Relaxed structures from a DFT study of an adlayer of atomic Cl on N-terminated ε-TaN(10-11)

They can include metastable forms and reference structures, such as a clean host or a free molecule. Learned potentials proposed many of the starting structures, and made any amorphous part.

A slab (Cl10N48Ta48), relaxed in rev-vdW-DF2 with the first 56 atoms held:
106
Lattice="10.7408 0 0 0 10.4199 0 0 0 25" pbc="T T F"
N 3.712 1.023 6
N 9.083 3.628 6
N 3.712 6.233 6
N 9.083 8.838 6
Ta 5.541 0 6.553
Ta 0.17 2.605 6.553
Ta 5.541 5.21 6.553
Ta 0.17 7.815 6.553
Ta 2.224 0 6.961
N 7.594 0.559 6.961
Ta 7.594 2.605 6.961
N 2.224 3.164 6.961
Ta 2.224 5.21 6.961
N 7.594 5.769 6.961
Ta 7.594 7.815 6.961
N 2.224 8.374 6.961
Ta 9.648 0 7.369
Ta 4.277 2.605 7.369
Ta 9.648 5.21 7.369
Ta 4.277 7.815 7.369
N 0.735 1.023 7.922
N 6.106 3.628 7.922
N 0.735 6.233 7.922
N 6.106 8.838 7.922
N 5.292 1.023 8.447
N 10.662 3.628 8.447
N 5.292 6.233 8.447
N 10.662 8.838 8.447
Ta 7.12 0 9
Ta 1.75 2.605 9
Ta 7.12 5.21 9
Ta 1.75 7.815 9
Ta 3.803 0 9.408
N 9.174 0.559 9.408
Ta 9.174 2.605 9.408
N 3.803 3.164 9.408
Ta 3.803 5.21 9.408
N 9.174 5.769 9.408
Ta 9.174 7.815 9.408
N 3.803 8.374 9.408
Ta 0.486 0 9.816
Ta 5.857 2.605 9.816
Ta 0.486 5.21 9.816
Ta 5.857 7.815 9.816
N 2.315 1.023 10.369
N 7.685 3.628 10.369
N 2.315 6.233 10.369
N 7.685 8.838 10.369
N 6.872 1.023 10.894
N 1.501 3.628 10.894
N 6.872 6.233 10.894
N 1.501 8.838 10.894
Ta 8.7 0 11.447
Ta 3.33 2.605 11.447
Ta 8.7 5.21 11.447
Ta 3.33 7.815 11.447
N 0.01 0.561 11.833
N 5.396 3.178 11.84
Ta 5.375 5.216 11.831
N 0.013 5.77 11.838
N 5.391 8.379 11.844
Ta 5.379 10.419 11.821
Ta 0.011 2.606 11.854
Ta 0.002 7.813 11.85
Ta 2.099 5.192 12.241
Ta 2.087 10.409 12.21
Ta 7.48 2.606 12.286
Ta 7.455 7.817 12.311
N 3.892 1.029 12.76
N 9.276 3.623 12.825
N 3.89 6.236 12.772
N 9.253 8.831 12.835
N 3.048 8.8 13.384
N 8.454 0.994 13.453
N 3.068 3.577 13.47
N 8.434 6.202 13.469
Ta 5.021 2.592 13.887
Ta 10.379 5.17 13.89
Ta 4.945 7.81 13.899
Ta 10.371 10.37 13.881
N 1.609 0.536 14.118
N 1.623 5.8 14.136
N 6.999 3.25 14.224
Ta 1.449 7.789 14.211
Ta 6.825 0.026 14.29
Ta 1.474 2.556 14.322
Ta 6.812 5.238 14.324
N 6.946 8.468 14.284
Ta 3.558 0.064 14.678
Ta 3.577 5.273 14.787
Ta 8.957 2.659 14.905
Ta 8.958 7.86 14.924
N 5.239 0.982 15.034
N 0.025 8.771 15.05
N 0.032 3.563 15.055
N 5.233 6.251 15.055
Cl 10.33 0.966 16.118
Cl 10.384 6.209 16.14
Cl 4.838 3.622 16.164
Cl 4.134 8.742 16.252
Cl 7.428 1.049 16.424
Cl 7.453 6.263 16.433
Cl 2.641 1.51 16.51
Cl 2.689 5.717 16.935
Cl 8.715 3.585 17.081
Cl 8.711 8.798 17.095

A slab (Cl12N48Ta48), relaxed in rev-vdW-DF2 with the first 56 atoms held:
108
Lattice="10.7408 0 0 0 10.4199 0 0 0 25" pbc="T T F"
N 3.712 1.023 6
N 9.083 3.628 6
N 3.712 6.233 6
N 9.083 8.838 6
Ta 5.541 0 6.553
Ta 0.17 2.605 6.553
Ta 5.541 5.21 6.553
Ta 0.17 7.815 6.553
Ta 2.224 0 6.961
N 7.594 0.559 6.961
Ta 7.594 2.605 6.961
N 2.224 3.164 6.961
Ta 2.224 5.21 6.961
N 7.594 5.769 6.961
Ta 7.594 7.815 6.961
N 2.224 8.374 6.961
Ta 9.648 0 7.369
Ta 4.277 2.605 7.369
Ta 9.648 5.21 7.369
Ta 4.277 7.815 7.369
N 0.735 1.023 7.922
N 6.106 3.628 7.922
N 0.735 6.233 7.922
N 6.106 8.838 7.922
N 5.292 1.023 8.447
N 10.662 3.628 8.447
N 5.292 6.233 8.447
N 10.662 8.838 8.447
Ta 7.12 0 9
Ta 1.75 2.605 9
Ta 7.12 5.21 9
Ta 1.75 7.815 9
Ta 3.803 0 9.408
N 9.174 0.559 9.408
Ta 9.174 2.605 9.408
N 3.803 3.164 9.408
Ta 3.803 5.21 9.408
N 9.174 5.769 9.408
Ta 9.174 7.815 9.408
N 3.803 8.374 9.408
Ta 0.486 0 9.816
Ta 5.857 2.605 9.816
Ta 0.486 5.21 9.816
Ta 5.857 7.815 9.816
N 2.315 1.023 10.369
N 7.685 3.628 10.369
N 2.315 6.233 10.369
N 7.685 8.838 10.369
N 6.872 1.023 10.894
N 1.501 3.628 10.894
N 6.872 6.233 10.894
N 1.501 8.838 10.894
Ta 8.7 0 11.447
Ta 3.33 2.605 11.447
Ta 8.7 5.21 11.447
Ta 3.33 7.815 11.447
N 0.015 5.739 11.828
Ta 0.034 7.771 11.805
Ta 5.392 0.03 11.886
N 0.027 0.561 11.898
Ta 0.041 2.616 11.89
N 5.396 3.188 11.892
Ta 5.402 5.248 11.898
N 5.408 8.398 11.876
Ta 7.452 2.59 12.233
Ta 2.099 5.206 12.232
Ta 7.481 7.805 12.222
Ta 2.072 10.399 12.273
N 3.824 1.016 12.711
N 9.22 3.606 12.708
N 3.841 6.232 12.738
N 9.298 8.774 12.745
N 3.129 8.756 13.398
N 8.397 0.857 13.538
N 3.106 3.513 13.544
N 8.429 6.068 13.502
Ta 5.008 2.347 13.825
Ta 10.376 5.047 13.802
Ta 5.057 7.617 13.823
Ta 10.332 10.222 13.92
N 5.529 0.351 14.238
N 0.249 2.978 14.213
N 7.001 3.115 14.224
N 5.592 5.571 14.228
N 1.616 5.718 14.217
Ta 1.55 7.704 14.243
N 7.034 8.294 14.189
N 1.627 0.551 14.272
Ta 9.044 2.547 14.632
Ta 3.642 5.219 14.726
Ta 9.048 7.774 14.671
Ta 3.604 10.28 14.777
Ta 2.035 2.371 14.977
Ta 7.373 4.958 14.952
N 0.005 8.66 15.027
Ta 7.287 10.122 15.034
Cl 4.647 3.339 16.047
Cl 9.922 5.941 16.112
Cl 5.1 8.657 16.114
Cl 9.858 0.808 16.155
Cl 2.221 8.68 16.395
Cl 8.418 3.444 16.778
Cl 8.3 8.635 16.846
Cl 3.106 0.991 16.888
Cl 1.212 3.417 16.927
Cl 3.341 5.888 16.941
Cl 6.635 0.867 16.994
Cl 6.663 5.927 16.97

A slab (Cl12N48Ta48), relaxed in rev-vdW-DF2 with the first 56 atoms held:
108
Lattice="10.7408 0 0 0 10.4199 0 0 0 25" pbc="T T F"
N 3.712 1.023 6
N 9.083 3.628 6
N 3.712 6.233 6
N 9.083 8.838 6
Ta 5.541 0 6.553
Ta 0.17 2.605 6.553
Ta 5.541 5.21 6.553
Ta 0.17 7.815 6.553
Ta 2.224 0 6.961
N 7.594 0.559 6.961
Ta 7.594 2.605 6.961
N 2.224 3.164 6.961
Ta 2.224 5.21 6.961
N 7.594 5.769 6.961
Ta 7.594 7.815 6.961
N 2.224 8.374 6.961
Ta 9.648 0 7.369
Ta 4.277 2.605 7.369
Ta 9.648 5.21 7.369
Ta 4.277 7.815 7.369
N 0.735 1.023 7.922
N 6.106 3.628 7.922
N 0.735 6.233 7.922
N 6.106 8.838 7.922
N 5.292 1.023 8.447
N 10.662 3.628 8.447
N 5.292 6.233 8.447
N 10.662 8.838 8.447
Ta 7.12 0 9
Ta 1.75 2.605 9
Ta 7.12 5.21 9
Ta 1.75 7.815 9
Ta 3.803 0 9.408
N 9.174 0.559 9.408
Ta 9.174 2.605 9.408
N 3.803 3.164 9.408
Ta 3.803 5.21 9.408
N 9.174 5.769 9.408
Ta 9.174 7.815 9.408
N 3.803 8.374 9.408
Ta 0.486 0 9.816
Ta 5.857 2.605 9.816
Ta 0.486 5.21 9.816
Ta 5.857 7.815 9.816
N 2.315 1.023 10.369
N 7.685 3.628 10.369
N 2.315 6.233 10.369
N 7.685 8.838 10.369
N 6.872 1.023 10.894
N 1.501 3.628 10.894
N 6.872 6.233 10.894
N 1.501 8.838 10.894
Ta 8.7 0 11.447
Ta 3.33 2.605 11.447
Ta 8.7 5.21 11.447
Ta 3.33 7.815 11.447
N 0.012 0.533 11.846
Ta 0.027 2.568 11.808
N 0.012 5.743 11.846
Ta 0.027 7.778 11.808
Ta 5.389 0.055 11.911
N 5.405 3.207 11.88
Ta 5.389 5.265 11.911
N 5.405 8.417 11.88
Ta 7.484 2.588 12.224
Ta 7.484 7.798 12.224
Ta 2.081 5.193 12.267
Ta 2.081 10.403 12.267
N 3.811 1.049 12.745
N 9.291 3.577 12.742
N 3.811 6.259 12.745
N 9.291 8.787 12.742
N 3.144 3.585 13.433
N 3.144 8.795 13.433
N 8.381 0.856 13.522
N 8.381 6.065 13.522
Ta 5.045 2.413 13.827
Ta 5.045 7.623 13.827
Ta 10.33 5.097 13.892
Ta 10.33 10.307 13.892
N 5.513 0.388 14.215
N 1.606 0.575 14.24
N 7.024 3.093 14.176
N 5.514 5.598 14.215
N 1.606 5.785 14.24
N 7.024 8.303 14.176
Ta 1.543 2.554 14.261
Ta 1.543 7.764 14.261
Ta 9.036 2.583 14.677
Ta 9.036 7.793 14.677
Ta 3.569 5.19 14.839
Ta 3.569 10.4 14.839
N 10.726 3.494 14.997
Ta 7.259 4.939 14.99
N 10.726 8.704 14.997
Ta 7.259 10.149 14.99
Cl 5.104 3.495 16.072
Cl 5.103 8.705 16.072
Cl 9.94 0.85 16.186
Cl 9.94 6.06 16.186
Cl 2.192 3.602 16.398
Cl 2.192 8.812 16.398
Cl 8.317 3.512 16.817
Cl 8.316 8.722 16.817
Cl 3.568 0.93 16.983
Cl 6.745 0.896 16.958
Cl 3.568 6.14 16.983
Cl 6.745 6.105 16.958

A slab (Cl12N48Ta48), relaxed in rev-vdW-DF2 with the first 56 atoms held:
108
Lattice="10.7408 0 0 0 10.4199 0 0 0 25" pbc="T T F"
N 3.712 1.023 6
N 9.083 3.628 6
N 3.712 6.233 6
N 9.083 8.838 6
Ta 5.541 0 6.553
Ta 0.17 2.605 6.553
Ta 5.541 5.21 6.553
Ta 0.17 7.815 6.553
Ta 2.224 0 6.961
N 7.594 0.559 6.961
Ta 7.594 2.605 6.961
N 2.224 3.164 6.961
Ta 2.224 5.21 6.961
N 7.594 5.769 6.961
Ta 7.594 7.815 6.961
N 2.224 8.374 6.961
Ta 9.648 0 7.369
Ta 4.277 2.605 7.369
Ta 9.648 5.21 7.369
Ta 4.277 7.815 7.369
N 0.735 1.023 7.922
N 6.106 3.628 7.922
N 0.735 6.233 7.922
N 6.106 8.838 7.922
N 5.292 1.023 8.447
N 10.662 3.628 8.447
N 5.292 6.233 8.447
N 10.662 8.838 8.447
Ta 7.12 0 9
Ta 1.75 2.605 9
Ta 7.12 5.21 9
Ta 1.75 7.815 9
Ta 3.803 0 9.408
N 9.174 0.559 9.408
Ta 9.174 2.605 9.408
N 3.803 3.164 9.408
Ta 3.803 5.21 9.408
N 9.174 5.769 9.408
Ta 9.174 7.815 9.408
N 3.803 8.374 9.408
Ta 0.486 0 9.816
Ta 5.857 2.605 9.816
Ta 0.486 5.21 9.816
Ta 5.857 7.815 9.816
N 2.315 1.023 10.369
N 7.685 3.628 10.369
N 2.315 6.233 10.369
N 7.685 8.838 10.369
N 6.872 1.023 10.894
N 1.501 3.628 10.894
N 6.872 6.233 10.894
N 1.501 8.838 10.894
Ta 8.7 0 11.447
Ta 3.33 2.605 11.447
Ta 8.7 5.21 11.447
Ta 3.33 7.815 11.447
N 0.015 5.739 11.828
Ta 0.034 7.771 11.805
Ta 5.392 0.03 11.886
N 0.027 0.561 11.898
Ta 0.041 2.615 11.89
N 5.397 3.188 11.893
Ta 5.403 5.248 11.898
N 5.408 8.397 11.876
Ta 7.452 2.59 12.233
Ta 2.099 5.206 12.232
Ta 7.482 7.805 12.222
Ta 2.072 10.4 12.273
N 3.825 1.016 12.71
N 9.221 3.606 12.708
N 3.841 6.232 12.737
N 9.298 8.773 12.745
N 3.129 8.757 13.398
N 8.396 0.856 13.537
N 3.106 3.512 13.545
N 8.43 6.068 13.502
Ta 5.008 2.347 13.825
Ta 10.377 5.047 13.802
Ta 5.057 7.617 13.823
Ta 10.332 10.222 13.919
N 5.529 0.351 14.238
N 0.251 2.982 14.214
N 7.002 3.113 14.225
N 5.592 5.57 14.228
N 1.617 5.719 14.216
Ta 1.55 7.704 14.242
N 7.035 8.294 14.189
N 1.628 0.552 14.272
Ta 9.046 2.546 14.631
Ta 3.643 5.219 14.726
Ta 9.049 7.774 14.671
Ta 3.604 10.281 14.777
Ta 2.036 2.371 14.979
Ta 7.374 4.957 14.951
N 0.006 8.661 15.027
Ta 7.288 10.122 15.034
Cl 4.649 3.339 16.047
Cl 9.927 5.941 16.111
Cl 5.102 8.658 16.115
Cl 9.859 0.808 16.153
Cl 2.222 8.681 16.394
Cl 8.422 3.444 16.777
Cl 8.302 8.633 16.847
Cl 3.108 0.992 16.889
Cl 1.216 3.419 16.929
Cl 3.346 5.891 16.941
Cl 6.638 0.868 16.994
Cl 6.667 5.927 16.97

A slab (Cl12N48Ta48), relaxed in rev-vdW-DF2 with the first 56 atoms held:
108
Lattice="10.7408 0 0 0 10.4199 0 0 0 25" pbc="T T F"
N 3.712 1.023 6
N 9.083 3.628 6
N 3.712 6.233 6
N 9.083 8.838 6
Ta 5.541 0 6.553
Ta 0.17 2.605 6.553
Ta 5.541 5.21 6.553
Ta 0.17 7.815 6.553
Ta 2.224 0 6.961
N 7.594 0.559 6.961
Ta 7.594 2.605 6.961
N 2.224 3.164 6.961
Ta 2.224 5.21 6.961
N 7.594 5.769 6.961
Ta 7.594 7.815 6.961
N 2.224 8.374 6.961
Ta 9.648 0 7.369
Ta 4.277 2.605 7.369
Ta 9.648 5.21 7.369
Ta 4.277 7.815 7.369
N 0.735 1.023 7.922
N 6.106 3.628 7.922
N 0.735 6.233 7.922
N 6.106 8.838 7.922
N 5.292 1.023 8.447
N 10.662 3.628 8.447
N 5.292 6.233 8.447
N 10.662 8.838 8.447
Ta 7.12 0 9
Ta 1.75 2.605 9
Ta 7.12 5.21 9
Ta 1.75 7.815 9
Ta 3.803 0 9.408
N 9.174 0.559 9.408
Ta 9.174 2.605 9.408
N 3.803 3.164 9.408
Ta 3.803 5.21 9.408
N 9.174 5.769 9.408
Ta 9.174 7.815 9.408
N 3.803 8.374 9.408
Ta 0.486 0 9.816
Ta 5.857 2.605 9.816
Ta 0.486 5.21 9.816
Ta 5.857 7.815 9.816
N 2.315 1.023 10.369
N 7.685 3.628 10.369
N 2.315 6.233 10.369
N 7.685 8.838 10.369
N 6.872 1.023 10.894
N 1.501 3.628 10.894
N 6.872 6.233 10.894
N 1.501 8.838 10.894
Ta 8.7 0 11.447
Ta 3.33 2.605 11.447
Ta 8.7 5.21 11.447
Ta 3.33 7.815 11.447
N 0.012 0.533 11.846
Ta 0.028 2.568 11.808
N 0.012 5.743 11.846
Ta 0.028 7.778 11.808
Ta 5.389 0.055 11.911
N 5.405 3.207 11.88
Ta 5.389 5.264 11.911
N 5.405 8.417 11.88
Ta 7.484 2.588 12.224
Ta 7.484 7.798 12.224
Ta 2.081 5.194 12.267
Ta 2.081 10.403 12.267
N 3.811 1.049 12.746
N 9.292 3.576 12.741
N 3.811 6.259 12.746
N 9.291 8.786 12.742
N 3.144 3.586 13.432
N 3.144 8.796 13.433
N 8.382 0.856 13.522
N 8.383 6.066 13.522
Ta 5.046 2.414 13.826
Ta 5.047 7.624 13.826
Ta 10.332 5.097 13.893
Ta 10.331 10.307 13.892
N 5.515 0.39 14.215
N 1.606 0.576 14.239
N 7.025 3.093 14.177
N 5.515 5.601 14.216
N 1.607 5.787 14.239
N 7.026 8.303 14.177
Ta 1.543 2.555 14.26
Ta 1.543 7.765 14.261
Ta 9.037 2.584 14.677
Ta 9.037 7.793 14.678
Ta 3.57 5.191 14.837
Ta 3.57 10.402 14.837
N 10.727 3.494 14.997
Ta 7.261 4.939 14.989
N 10.726 8.705 14.997
Ta 7.261 10.149 14.99
Cl 5.106 3.499 16.071
Cl 5.106 8.71 16.072
Cl 9.942 0.85 16.185
Cl 9.945 6.061 16.186
Cl 2.195 3.607 16.397
Cl 2.194 8.815 16.398
Cl 8.319 3.514 16.817
Cl 8.319 8.724 16.818
Cl 3.57 0.934 16.981
Cl 6.749 0.899 16.956
Cl 3.573 6.144 16.981
Cl 6.75 6.109 16.955

A slab (Cl13N48Ta48), relaxed in rev-vdW-DF2 with the first 56 atoms held:
109
Lattice="10.7408 0 0 0 10.4199 0 0 0 25" pbc="T T F"
N 3.712 1.023 6
N 9.083 3.628 6
N 3.712 6.233 6
N 9.083 8.838 6
Ta 5.541 0 6.553
Ta 0.17 2.605 6.553
Ta 5.541 5.21 6.553
Ta 0.17 7.815 6.553
Ta 2.224 0 6.961
N 7.594 0.559 6.961
Ta 7.594 2.605 6.961
N 2.224 3.164 6.961
Ta 2.224 5.21 6.961
N 7.594 5.769 6.961
Ta 7.594 7.815 6.961
N 2.224 8.374 6.961
Ta 9.648 0 7.369
Ta 4.277 2.605 7.369
Ta 9.648 5.21 7.369
Ta 4.277 7.815 7.369
N 0.735 1.023 7.922
N 6.106 3.628 7.922
N 0.735 6.233 7.922
N 6.106 8.838 7.922
N 5.292 1.023 8.447
N 10.662 3.628 8.447
N 5.292 6.233 8.447
N 10.662 8.838 8.447
Ta 7.12 0 9
Ta 1.75 2.605 9
Ta 7.12 5.21 9
Ta 1.75 7.815 9
Ta 3.803 0 9.408
N 9.174 0.559 9.408
Ta 9.174 2.605 9.408
N 3.803 3.164 9.408
Ta 3.803 5.21 9.408
N 9.174 5.769 9.408
Ta 9.174 7.815 9.408
N 3.803 8.374 9.408
Ta 0.486 0 9.816
Ta 5.857 2.605 9.816
Ta 0.486 5.21 9.816
Ta 5.857 7.815 9.816
N 2.315 1.023 10.369
N 7.685 3.628 10.369
N 2.315 6.233 10.369
N 7.685 8.838 10.369
N 6.872 1.023 10.894
N 1.501 3.628 10.894
N 6.872 6.233 10.894
N 1.501 8.838 10.894
Ta 8.7 0 11.447
Ta 3.33 2.605 11.447
Ta 8.7 5.21 11.447
Ta 3.33 7.815 11.447
N 5.385 3.141 11.831
Ta 5.404 5.169 11.802
Ta 5.412 0.004 11.87
N 0.023 0.592 11.894
Ta 0.021 2.656 11.91
N 0.037 5.802 11.872
Ta 0.016 7.846 11.905
N 5.398 8.37 11.886
Ta 7.471 2.596 12.246
Ta 2.114 5.199 12.224
Ta 2.106 10.396 12.205
Ta 7.437 7.798 12.274
N 3.874 1.003 12.699
N 3.923 6.159 12.745
N 9.193 8.848 12.744
N 9.194 3.644 12.752
N 8.505 6.163 13.376
N 3.021 8.686 13.449
N 3.036 3.446 13.516
N 8.479 0.897 13.659
Ta 5.005 2.451 13.814
Ta 10.43 5.026 13.818
Ta 4.938 7.613 13.892
Ta 10.396 10.24 13.855
N 1.658 0.499 14.155
N 0.198 2.995 14.177
N 6.976 3.176 14.182
Ta 6.923 5.154 14.25
N 1.678 5.701 14.182
N 0.248 8.313 14.217
N 6.971 8.376 14.263
N 5.59 0.466 14.391
Ta 3.657 10.352 14.59
Ta 3.667 5.145 14.68
Ta 9.043 7.749 14.702
Ta 8.952 2.643 14.821
Ta 1.919 2.324 14.952
N 5.365 6.067 15.03
Ta 1.933 7.532 15.083
Ta 7.294 10.095 15.173
Cl 10.588 6.233 16.048
Cl 10.491 0.97 16.095
Cl 4.676 3.353 16.118
Cl 4.116 8.481 16.051
Cl 7.659 6.306 16.349
Cl 7.46 1.669 16.576
Cl 3.087 0.837 16.742
Cl 8.998 8.974 16.774
Cl 9.275 3.783 16.892
Cl 2.972 5.99 16.875
Cl 1.514 3.428 16.963
Cl 1.321 8.652 17.116
Cl 6.229 9.6 17.332

A slab (Cl13N48Ta48), relaxed in rev-vdW-DF2 with the first 56 atoms held:
109
Lattice="10.7408 0 0 0 10.4199 0 0 0 25" pbc="T T F"
N 3.712 1.023 6
N 9.083 3.628 6
N 3.712 6.233 6
N 9.083 8.838 6
Ta 5.541 0 6.553
Ta 0.17 2.605 6.553
Ta 5.541 5.21 6.553
Ta 0.17 7.815 6.553
Ta 2.224 0 6.961
N 7.594 0.559 6.961
Ta 7.594 2.605 6.961
N 2.224 3.164 6.961
Ta 2.224 5.21 6.961
N 7.594 5.769 6.961
Ta 7.594 7.815 6.961
N 2.224 8.374 6.961
Ta 9.648 0 7.369
Ta 4.277 2.605 7.369
Ta 9.648 5.21 7.369
Ta 4.277 7.815 7.369
N 0.735 1.023 7.922
N 6.106 3.628 7.922
N 0.735 6.233 7.922
N 6.106 8.838 7.922
N 5.292 1.023 8.447
N 10.662 3.628 8.447
N 5.292 6.233 8.447
N 10.662 8.838 8.447
Ta 7.12 0 9
Ta 1.75 2.605 9
Ta 7.12 5.21 9
Ta 1.75 7.815 9
Ta 3.803 0 9.408
N 9.174 0.559 9.408
Ta 9.174 2.605 9.408
N 3.803 3.164 9.408
Ta 3.803 5.21 9.408
N 9.174 5.769 9.408
Ta 9.174 7.815 9.408
N 3.803 8.374 9.408
Ta 0.486 0 9.816
Ta 5.857 2.605 9.816
Ta 0.486 5.21 9.816
Ta 5.857 7.815 9.816
N 2.315 1.023 10.369
N 7.685 3.628 10.369
N 2.315 6.233 10.369
N 7.685 8.838 10.369
N 6.872 1.023 10.894
N 1.501 3.628 10.894
N 6.872 6.233 10.894
N 1.501 8.838 10.894
Ta 8.7 0 11.447
Ta 3.33 2.605 11.447
Ta 8.7 5.21 11.447
Ta 3.33 7.815 11.447
N 5.39 3.158 11.843
Ta 5.395 5.188 11.826
N 5.381 8.366 11.844
Ta 5.399 10.397 11.822
N 0.042 0.601 11.906
Ta 0.018 2.647 11.899
N 0.051 5.806 11.872
Ta 0.03 7.869 11.906
Ta 2.117 5.204 12.23
Ta 7.42 7.806 12.245
Ta 2.111 10.4 12.222
Ta 7.431 2.588 12.261
N 9.183 3.63 12.742
N 9.188 8.858 12.75
N 3.933 0.989 12.752
N 3.928 6.201 12.757
N 3.022 3.506 13.448
N 8.424 6.079 13.429
N 8.472 0.915 13.495
N 3.004 8.71 13.454
Ta 10.41 5.033 13.812
Ta 4.965 2.515 13.882
Ta 4.953 7.724 13.889
Ta 10.447 10.224 13.89
N 0.292 3.005 14.056
N 1.644 0.531 14.166
N 6.999 3.215 14.223
N 1.605 5.692 14.227
N 0.195 8.12 14.16
N 6.97 8.388 14.214
Ta 9 7.662 14.587
Ta 3.628 0.012 14.66
Ta 9.03 2.554 14.662
Ta 3.629 5.206 14.653
Ta 6.904 5.165 14.685
Ta 6.915 10.352 14.688
Ta 1.938 7.572 14.981
N 5.316 0.937 15.087
Ta 1.935 2.401 15.088
N 5.327 6.163 15.111
Cl 9.091 9.583 15.982
Cl 10.675 1.289 16.134
Cl 4.181 3.329 16.107
Cl 9.608 4.482 16.1
Cl 4.055 8.534 16.116
Cl 7.758 1.748 16.519
Cl 8.007 6.875 16.538
Cl 2.841 6.03 16.809
Cl 2.834 0.74 16.853
Cl 0.938 8.36 16.994
Cl 6.623 4.447 17.053
Cl 6.468 9.595 17.087
Cl 1.414 3.46 17.204

A slab (Cl13N48Ta48), relaxed in rev-vdW-DF2 with the first 56 atoms held:
109
Lattice="10.7408 0 0 0 10.4199 0 0 0 25" pbc="T T F"
N 3.712 1.023 6
N 9.083 3.628 6
N 3.712 6.233 6
N 9.083 8.838 6
Ta 5.541 0 6.553
Ta 0.17 2.605 6.553
Ta 5.541 5.21 6.553
Ta 0.17 7.815 6.553
Ta 2.224 0 6.961
N 7.594 0.559 6.961
Ta 7.594 2.605 6.961
N 2.224 3.164 6.961
Ta 2.224 5.21 6.961
N 7.594 5.769 6.961
Ta 7.594 7.815 6.961
N 2.224 8.374 6.961
Ta 9.648 0 7.369
Ta 4.277 2.605 7.369
Ta 9.648 5.21 7.369
Ta 4.277 7.815 7.369
N 0.735 1.023 7.922
N 6.106 3.628 7.922
N 0.735 6.233 7.922
N 6.106 8.838 7.922
N 5.292 1.023 8.447
N 10.662 3.628 8.447
N 5.292 6.233 8.447
N 10.662 8.838 8.447
Ta 7.12 0 9
Ta 1.75 2.605 9
Ta 7.12 5.21 9
Ta 1.75 7.815 9
Ta 3.803 0 9.408
N 9.174 0.559 9.408
Ta 9.174 2.605 9.408
N 3.803 3.164 9.408
Ta 3.803 5.21 9.408
N 9.174 5.769 9.408
Ta 9.174 7.815 9.408
N 3.803 8.374 9.408
Ta 0.486 0 9.816
Ta 5.857 2.605 9.816
Ta 0.486 5.21 9.816
Ta 5.857 7.815 9.816
N 2.315 1.023 10.369
N 7.685 3.628 10.369
N 2.315 6.233 10.369
N 7.685 8.838 10.369
N 6.872 1.023 10.894
N 1.501 3.628 10.894
N 6.872 6.233 10.894
N 1.501 8.838 10.894
Ta 8.7 0 11.447
Ta 3.33 2.605 11.447
Ta 8.7 5.21 11.447
Ta 3.33 7.815 11.447
N 0.008 0.548 11.838
Ta 0.007 2.588 11.825
N 5.393 3.168 11.824
Ta 5.392 5.193 11.83
Ta 5.4 0.034 11.893
N 0.042 5.811 11.875
Ta 0.01 7.86 11.904
N 5.396 8.391 11.88
Ta 7.488 2.61 12.217
Ta 2.122 10.412 12.2
Ta 2.105 5.185 12.263
Ta 7.432 7.79 12.281
N 3.865 1.042 12.741
N 9.186 8.857 12.748
N 9.282 3.621 12.774
N 3.901 6.179 12.765
N 3.072 3.535 13.405
N 8.45 6.154 13.46
N 3.035 8.741 13.481
N 8.455 0.871 13.614
Ta 5.05 2.517 13.808
Ta 10.407 10.297 13.826
Ta 10.41 5.166 13.914
Ta 4.916 7.647 13.885
N 1.649 0.534 14.111
N 7.019 3.142 14.12
N 1.658 5.809 14.202
N 0.261 8.322 14.178
N 6.946 8.464 14.212
Ta 1.45 2.525 14.276
N 5.566 0.53 14.412
Ta 6.858 5.155 14.445
Ta 3.604 0.042 14.672
Ta 8.997 2.583 14.722
Ta 9.005 7.829 14.718
Ta 3.58 5.117 14.794
N 10.676 3.626 14.992
N 5.285 6.105 15.053
Ta 1.953 7.631 15.093
Ta 7.25 10.189 15.136
Cl 4.215 8.548 16.027
Cl 10.715 1.197 16.069
Cl 5.114 3.503 16.127
Cl 10.533 6.399 16.171
Cl 8.382 4.361 16.31
Cl 2.189 3.557 16.362
Cl 7.479 6.899 16.464
Cl 7.756 1.676 16.644
Cl 9.168 9.282 16.632
Cl 3.434 0.874 16.856
Cl 2.97 6.205 16.973
Cl 1.384 8.884 17.042
Cl 6.325 9.729 17.339
